Relaxed surfaces of Ti7B12In2 (P-6m2)

Miller indices refer to the conventional cell with roughly a = 3.0 Å, c = 26.8 Å. A slab's termination, or an adsorbate's site, needn't be the most stable one. Unless it was free, the lattice is the bulk crystal's, which may come from another functional.

A (0001) slab (12 B, 2 In and 7 Ti atoms), relaxed in RPBE:
21
Lattice="3.0736 0 0 -1.5368 2.6618 0 0 0 38.8652" pbc="T T F"
In 0 1.775 7.312
Ti 0 0 9.794
B 1.537 0.887 11.329
B 0 1.775 11.334
Ti 0 0 12.958
B 1.537 0.887 14.58
B 0 1.775 14.581
Ti 0 0 16.202
B 1.537 0.887 17.816
B 0 1.775 17.816
Ti 0 0 19.433
B 1.537 0.887 21.049
B 0 1.775 21.049
Ti 0 0 22.663
B 1.537 0.887 24.285
B 0 1.775 24.285
Ti 0 0 25.907
B 1.537 0.887 27.536
B 0 1.775 27.531
Ti 0 0 29.071
In 0 1.775 31.553

A (0001) slab with O added as an adsorbate (36 B, 6 In, 1 O and 21 Ti atoms), relaxed in RPBE with the first 57 atoms held:
64
Lattice="0 5.3236 0 -4.6104 2.6618 0 0 0 38.8652" pbc="T T F"
In -3.074 1.775 6.062
In 0 1.775 6.062
In -1.537 4.436 6.062
Ti 0 0 8.544
Ti -1.537 2.662 8.544
Ti -3.074 5.324 8.544
B -1.537 0.887 10.079
B -3.074 1.775 10.084
B 0 1.775 10.084
B -3.074 3.549 10.079
B 0 3.549 10.079
B -1.537 4.436 10.084
Ti 0 0 11.708
Ti -1.537 2.662 11.708
Ti -3.074 5.324 11.708
B -1.537 0.887 13.33
B -3.074 1.775 13.331
B 0 1.775 13.331
B -3.074 3.549 13.33
B 0 3.549 13.33
B -1.537 4.436 13.331
Ti 0 0 14.952
Ti -1.537 2.662 14.952
Ti -3.074 5.324 14.952
B -1.537 0.887 16.566
B -3.074 1.775 16.566
B 0 1.775 16.566
B -3.074 3.549 16.566
B 0 3.549 16.566
B -1.537 4.436 16.566
Ti 0 0 18.183
Ti -1.537 2.662 18.183
Ti -3.074 5.324 18.183
B -1.537 0.887 19.799
B -3.074 1.775 19.799
B 0 1.775 19.799
B -3.074 3.549 19.799
B 0 3.549 19.799
B -1.537 4.436 19.799
Ti 0 0 21.413
Ti -1.537 2.662 21.413
Ti -3.074 5.324 21.413
B -1.537 0.887 23.035
B -3.074 1.775 23.035
B 0 1.775 23.035
B -3.074 3.549 23.035
B 0 3.549 23.035
B -1.537 4.436 23.035
Ti 0 0 24.657
Ti -1.537 2.662 24.657
Ti -3.074 5.324 24.657
B -1.537 0.887 26.286
B -3.074 1.775 26.281
B 0 1.775 26.281
B -3.074 3.549 26.286
B 0 3.549 26.286
B -1.537 4.436 26.281
Ti 0 0 27.779
Ti -1.537 2.662 27.849
Ti -3.074 5.324 27.849
In -3.028 1.748 30.29
In 0 1.828 30.29
In -1.583 4.41 30.29
O 0 0 31.476

A (0001) slab with O added as an adsorbate (36 B, 6 In, 1 O and 21 Ti atoms), relaxed in RPBE with the first 57 atoms held:
64
Lattice="0 5.3236 0 -4.6104 2.6618 0 0 0 38.8652" pbc="T T F"
In -3.074 1.775 6.062
In 0 1.775 6.062
In -1.537 4.436 6.062
Ti 0 0 8.544
Ti -1.537 2.662 8.544
Ti -3.074 5.324 8.544
B -1.537 0.887 10.079
B -3.074 1.775 10.084
B 0 1.775 10.084
B -3.074 3.549 10.079
B 0 3.549 10.079
B -1.537 4.436 10.084
Ti 0 0 11.708
Ti -1.537 2.662 11.708
Ti -3.074 5.324 11.708
B -1.537 0.887 13.33
B -3.074 1.775 13.331
B 0 1.775 13.331
B -3.074 3.549 13.33
B 0 3.549 13.33
B -1.537 4.436 13.331
Ti 0 0 14.952
Ti -1.537 2.662 14.952
Ti -3.074 5.324 14.952
B -1.537 0.887 16.566
B -3.074 1.775 16.566
B 0 1.775 16.566
B -3.074 3.549 16.566
B 0 3.549 16.566
B -1.537 4.436 16.566
Ti 0 0 18.183
Ti -1.537 2.662 18.183
Ti -3.074 5.324 18.183
B -1.537 0.887 19.799
B -3.074 1.775 19.799
B 0 1.775 19.799
B -3.074 3.549 19.799
B 0 3.549 19.799
B -1.537 4.436 19.799
Ti 0 0 21.413
Ti -1.537 2.662 21.413
Ti -3.074 5.324 21.413
B -1.537 0.887 23.035
B -3.074 1.775 23.035
B 0 1.775 23.035
B -3.074 3.549 23.035
B 0 3.549 23.035
B -1.537 4.436 23.035
Ti 0 0 24.657
Ti -1.537 2.662 24.657
Ti -3.074 5.324 24.657
B -1.537 0.887 26.286
B -3.074 1.775 26.281
B 0 1.775 26.281
B -3.074 3.549 26.286
B 0 3.549 26.286
B -1.537 4.436 26.281
Ti -0.003 0.002 27.825
Ti -1.537 2.658 27.825
Ti -3.07 5.326 27.825
In -3.087 1.782 30.328
In -4.597 4.444 30.328
In -1.537 4.421 30.328
O -1.537 0.887 31.593
